Relaxed structures: SnO on In2Se3-oct

In the stack, the two sheets are strained by up to about 3% to share a cell.

The stack (In24O24Se36Sn24), relaxed in r2SCAN+rVV10:
108
Lattice="11.9927 0 0 -4.3902 14.123 0 0 0 26.9053" pbc="T T F"
Se 1.887 3.523 7.001
Se 5.886 3.522 7.001
Se 9.883 3.522 7.001
Se -0.209 7.053 7.001
Se 3.788 7.053 7.001
Se 7.788 7.052 7.001
Se -2.305 10.583 7.001
Se 1.692 10.583 7
Se 5.69 10.582 6.999
Se -0.405 14.114 7.001
Se 3.593 14.114 6.999
Se 7.589 14.114 7
In 1.98 1.188 8.237
In 5.981 1.189 8.236
In 9.975 1.188 8.236
In -0.117 4.72 8.237
In 3.882 4.719 8.237
In 7.881 4.72 8.236
In 5.783 8.25 8.236
In -2.212 8.252 8.237
In 1.785 8.25 8.236
In -0.31 11.782 8.236
In 3.687 11.78 8.235
In 7.683 11.78 8.236
Se 5.962 1.175 10.749
Se 5.764 8.235 10.75
Se -0.33 11.766 10.749
Se 3.668 11.767 10.746
Se 1.964 1.174 10.751
Se 9.958 1.176 10.75
Se -0.135 4.707 10.753
Se 3.865 4.706 10.752
Se 7.861 4.706 10.752
Se -2.232 8.236 10.752
Se 1.766 8.236 10.751
Se 7.665 11.766 10.75
In -0.077 2.346 12.433
In 3.922 2.348 12.43
In 7.919 2.349 12.432
In 1.825 5.878 12.433
In 5.827 5.879 12.433
In 9.82 5.878 12.438
In -0.273 9.41 12.433
In 3.729 9.408 12.425
In 7.727 9.407 12.432
In -2.37 12.938 12.43
In 1.628 12.941 12.424
In 5.628 12.937 12.426
Se 0.005 0.008 13.75
Se 3.999 0.013 13.737
Se 5.9 3.531 13.749
Se 3.816 7.068 13.748
Se 1.722 10.606 13.736
Se 5.723 10.592 13.745
Se 3.611 14.121 13.738
Se 1.9 3.542 13.751
Se 9.898 3.535 13.757
Se -0.185 7.076 13.755
Se 7.814 7.064 13.758
Se -2.278 10.606 13.751
Sn 8.124 0.767 17.545
Sn -0.239 1.938 17.533
Sn 3.398 3.111 17.536
Sn 7.032 4.294 17.537
Sn -1.338 5.465 17.532
Sn 2.29 6.641 17.536
Sn 5.926 7.822 17.533
Sn -2.434 8.989 17.535
Sn 1.192 10.169 17.547
Sn 4.823 11.357 17.54
Sn -3.53 12.523 17.535
Sn 0.106 13.699 17.547
O 6.309 0.171 18.698
O 9.94 1.348 18.693
O 1.578 2.524 18.686
O 5.212 3.702 18.691
O 8.842 4.878 18.693
O 0.477 6.054 18.691
O 4.11 7.231 18.688
O 7.741 8.408 18.689
O -0.622 9.583 18.695
O 3.012 10.762 18.695
O 6.645 11.939 18.687
O -1.716 13.115 18.69
O 0.31 0.17 18.751
O 3.942 1.345 18.758
O 7.573 2.528 18.763
O -0.787 3.701 18.754
O 2.844 4.875 18.753
O 6.476 6.057 18.755
O -1.885 7.23 18.756
O 1.746 8.405 18.761
O 5.378 9.587 18.753
O -2.982 10.761 18.753
O 0.649 11.936 18.766
O 4.28 13.119 18.761
Sn 2.125 0.759 19.899
Sn 5.758 1.937 19.904
Sn 9.391 3.114 19.903
Sn 1.028 4.289 19.9
Sn 4.66 5.466 19.899
Sn 8.292 6.643 19.902
Sn -0.07 7.818 19.903
Sn 3.563 8.994 19.901
Sn 7.194 10.174 19.899
Sn -1.169 11.35 19.903
Sn 2.466 12.527 19.906
Sn 6.098 13.705 19.901
